Relaxed structures: P42/m PdS(001) on I-42m Cu2CdGeTe4(001)

2 cells of PdS(001) on 2 of Cu2CdGeTe4(001), with [1-10] along [110]; the film is strained by −4.6% and −4.6% in the plane and +5.0% along its normal. The learned potential PET-MAD placed the film on the substrate, for up to three pairs of terminations. DFT then relaxed up to 6 Å on each side of the interface, with the rest of the substrate held and the rest of the film rigid, and the same atoms of each slab alone.

The interface (8 Cd, 16 Cu, 8 Ge, 56 Pd, 56 S and 32 Te atoms), relaxed in r2SCAN+rVV10:
176
Lattice="6.1527 6.1527 0 -6.1527 6.1527 0 0 0 60.48" pbc="T T F"
Te -1.225 1.585 6.703
Te 1.264 4.595 6.704
Cu -3.073 6.184 6.662
Cu 3.08 6.184 6.662
Te -1.225 7.737 6.703
Te 1.264 10.747 6.704
Cd -3.078 9.22 8.278
Cd 3.074 9.22 8.278
Ge -0.003 6.15 8.394
Ge 6.15 6.15 8.394
Te -1.479 4.692 10.001
Te 4.674 4.692 10.001
Te -4.682 7.609 10.003
Te 1.471 7.609 10.003
Cu 0 3.076 11.336
Cu -3.076 6.153 11.336
Cu 3.076 6.153 11.336
Cu 0 9.229 11.336
Te -1.626 1.626 12.676
Te -4.527 4.527 12.676
Te 1.626 4.527 12.676
Te -1.626 7.779 12.676
Cd 0 0 14.32
Ge -3.076 3.076 14.32
Ge 3.076 3.076 14.32
Cd 0 6.153 14.32
Te 1.626 1.626 15.964
Te -1.626 4.527 15.964
Te 4.527 4.527 15.964
Te 1.626 7.779 15.964
Cu 0 3.076 17.305
Cu -3.076 6.153 17.305
Cu 3.076 6.153 17.305
Cu 0 9.229 17.305
Te -1.45 1.45 18.645
Te -4.702 4.702 18.645
Te 1.45 4.702 18.645
Te -1.45 7.603 18.645
Ge 0 0 20.289
Cd -3.076 3.076 20.289
Cd 3.076 3.076 20.289
Ge 0 6.153 20.289
Te 1.45 1.45 21.933
Te -1.45 4.702 21.933
Te 4.702 4.702 21.933
Te 1.45 7.603 21.933
Cu 0 3.076 23.274
Cu -3.076 6.153 23.274
Cu 3.076 6.153 23.274
Cu 0 9.229 23.274
Te -1.572 1.576 24.584
Te -4.516 4.519 24.627
Te 1.591 4.564 24.644
Te -1.615 7.761 24.59
Ge -3.013 3.039 26.222
Ge -3.098 9.189 26.222
Cd -6.087 6.185 26.299
Cd 0.082 6.345 26.332
Te 4.479 4.498 27.845
Te -1.554 4.525 27.873
Te -4.474 7.813 28.027
Te 1.882 7.788 28.006
Pd -2.258 6.799 29.494
Cu -0.348 3.083 29.642
Cu -0.543 9.23 29.621
Pd -3.307 3.526 29.665
Pd 2.847 3.475 29.742
S -0.842 1.375 30.956
S -0.761 7.564 31.029
S -3.021 5.295 31.11
S 3.219 5.326 31.063
Pd -5.019 6.419 31.282
Pd 1.207 6.388 31.269
S -0.016 4.469 31.398
S -0.047 10.621 31.372
S 2.39 8.371 31.491
S -3.812 8.38 31.576
Pd -1.684 4.894 32.987
Pd 4.446 4.862 32.986
Pd -2.035 8.067 33.017
Pd 4.141 8.077 32.963
Pd 1.197 9.549 33.015
Pd 1.17 3.413 33.076
S -0.028 4.609 34.614
S -3.709 8.417 34.606
S 2.468 8.425 34.574
S -0.015 10.731 34.577
Pd -4.932 6.489 34.742
Pd 1.23 6.51 34.741
S -0.696 1.567 34.878
S -3.007 5.278 34.884
S 3.144 5.28 34.882
S -0.692 7.726 34.896
Pd -0.382 3.257 36.467
Pd -3.317 3.598 36.464
Pd 2.836 3.598 36.464
Pd -1.855 6.503 36.463
Pd 4.298 6.503 36.463
Pd -0.382 9.409 36.467
S -0.702 1.567 38.04
S -3.002 5.286 38.043
S 3.151 5.286 38.043
S -0.702 7.72 38.04
Pd -4.928 6.503 38.199
Pd 1.224 6.503 38.199
S 0.01 4.576 38.36
S -3.708 8.428 38.357
S 2.444 8.428 38.357
S 0.01 10.729 38.36
Pd 1.233 3.431 39.938
Pd -1.68 4.895 39.938
Pd 4.473 4.895 39.938
Pd -2.02 8.115 39.935
Pd 4.133 8.115 39.935
Pd 1.233 9.584 39.938
S 0.009 4.579 41.514
S -3.706 8.431 41.514
S 2.446 8.431 41.514
S 0.009 10.731 41.514
Pd -4.928 6.507 41.673
Pd 1.224 6.507 41.673
S -0.702 1.57 41.83
S -3.005 5.288 41.829
S 3.148 5.288 41.829
S -0.702 7.723 41.83
Pd -0.382 3.257 43.411
Pd -3.317 3.598 43.408
Pd 2.836 3.598 43.408
Pd -1.855 6.503 43.407
Pd 4.298 6.503 43.407
Pd -0.382 9.409 43.411
S -0.702 1.567 44.984
S -3.002 5.286 44.987
S 3.151 5.286 44.987
S -0.702 7.72 44.984
Pd -4.928 6.503 45.143
Pd 1.224 6.503 45.143
S 0.01 4.576 45.304
S -3.708 8.428 45.301
S 2.444 8.428 45.301
S 0.01 10.729 45.304
Pd 1.233 3.431 46.881
Pd -1.68 4.895 46.881
Pd 4.473 4.895 46.881
Pd -2.02 8.115 46.879
Pd 4.133 8.115 46.879
Pd 1.233 9.584 46.881
S 0.022 4.58 48.451
S -3.713 8.436 48.457
S 2.44 8.45 48.468
S 0.019 10.717 48.459
Pd -4.923 6.501 48.61
Pd 1.226 6.515 48.609
S -0.705 1.553 48.748
S -2.991 5.306 48.787
S 3.163 5.316 48.755
S -0.713 7.702 48.781
Pd -0.29 3.207 50.309
Pd 2.753 3.662 50.319
Pd 4.304 6.516 50.34
Pd -0.273 9.357 50.332
Pd -3.422 3.655 50.356
Pd -1.853 6.503 50.388
S -0.716 1.528 51.96
S -2.952 5.346 52.025
S 3.194 5.347 51.968
S -0.729 7.665 52.009
S 0.308 4.311 52.341
Pd 1.225 6.43 52.272
Pd -4.896 6.594 52.259
S 2.374 8.48 52.334
S 0.102 10.713 52.278
S 2.165 2.559 52.356
Pd -1.772 3.418 52.771
Pd -1.894 9.602 52.763
Pd 1.077 9.479 53.824

The strained slab of P42/m PdS(001) alone (56 Pd and 56 S atoms), relaxed in r2SCAN+rVV10:
112
Lattice="6.1527 6.1527 0 -6.1527 6.1527 0 0 0 38.4" pbc="T T F"
Pd -2.025 6.733 7.085
Pd -1.797 3.394 8.072
Pd -1.845 9.557 8.08
S -0.798 1.402 8.531
S -2.933 5.336 8.536
S 3.328 5.42 8.461
Pd 1.289 6.435 8.561
Pd -4.917 6.514 8.566
S -0.689 7.609 8.609
S 0.038 4.551 8.917
S -3.695 8.43 8.931
S 2.486 8.378 8.891
S 0.036 10.736 8.875
Pd 1.239 3.417 10.505
Pd -1.627 5.006 10.534
Pd 4.521 5.001 10.488
Pd 4.133 7.971 10.522
Pd 1.253 9.562 10.46
Pd -2.032 7.974 10.557
S 0.03 4.568 12.086
S -3.704 8.415 12.086
S 2.46 8.419 12.063
S 0.029 10.707 12.052
Pd -4.908 6.479 12.261
Pd 1.244 6.495 12.263
S -0.674 1.549 12.396
S -2.985 5.266 12.393
S 3.168 5.271 12.38
S -0.677 7.709 12.407
Pd -0.365 3.243 13.967
Pd -3.299 3.584 13.964
Pd 2.854 3.584 13.964
Pd -1.837 6.49 13.963
Pd 4.315 6.49 13.963
Pd -0.365 9.395 13.967
S -0.685 1.553 15.54
S -2.984 5.272 15.543
S 3.168 5.272 15.543
S -0.684 7.706 15.54
Pd -4.911 6.489 15.699
Pd 1.242 6.489 15.699
S 0.027 4.562 15.86
S -3.691 8.415 15.857
S 2.462 8.415 15.857
S 0.027 10.715 15.86
Pd 1.251 3.417 17.437
Pd -1.662 4.881 17.437
Pd 4.491 4.881 17.437
Pd -2.002 8.101 17.434
Pd 4.151 8.101 17.434
Pd 1.251 9.57 17.437
S 0.027 4.565 19.014
S -3.688 8.417 19.014
S 2.464 8.417 19.014
S 0.027 10.717 19.014
Pd -4.911 6.493 19.172
Pd 1.242 6.493 19.172
S -0.685 1.556 19.33
S -2.987 5.274 19.329
S 3.166 5.274 19.329
S -0.685 7.709 19.33
Pd -0.365 3.243 20.91
Pd -3.299 3.584 20.907
Pd 2.854 3.584 20.907
Pd -1.837 6.49 20.907
Pd 4.315 6.49 20.907
Pd -0.365 9.395 20.91
S -0.685 1.553 22.483
S -2.984 5.272 22.487
S 3.168 5.272 22.487
S -0.684 7.706 22.483
Pd -4.911 6.489 22.643
Pd 1.242 6.489 22.643
S 0.027 4.562 22.804
S -3.691 8.415 22.801
S 2.462 8.415 22.801
S 0.027 10.715 22.804
Pd 1.251 3.417 24.381
Pd -1.662 4.881 24.381
Pd 4.491 4.881 24.381
Pd -2.002 8.101 24.378
Pd 4.151 8.101 24.378
Pd 1.251 9.57 24.381
S 0.04 4.566 25.95
S -3.695 8.422 25.956
S 2.458 8.436 25.968
S 0.037 10.703 25.959
Pd -4.905 6.487 26.109
Pd 1.244 6.501 26.108
S -0.687 1.539 26.248
S -2.973 5.292 26.287
S 3.18 5.302 26.255
S -0.695 7.688 26.281
Pd -0.272 3.193 27.808
Pd 2.771 3.648 27.819
Pd 4.322 6.502 27.84
Pd -0.255 9.343 27.832
Pd -3.404 3.641 27.856
Pd -1.835 6.489 27.887
S -0.698 1.514 29.459
S -2.935 5.332 29.524
S 3.211 5.333 29.467
S -0.712 7.651 29.509
S 0.326 4.297 29.841
Pd 1.243 6.416 29.771
Pd -4.878 6.58 29.759
S 2.392 8.466 29.834
S 0.12 10.699 29.777
S 2.183 2.545 29.855
Pd -1.754 3.404 30.27
Pd -1.877 9.588 30.263
Pd 1.095 9.465 31.323
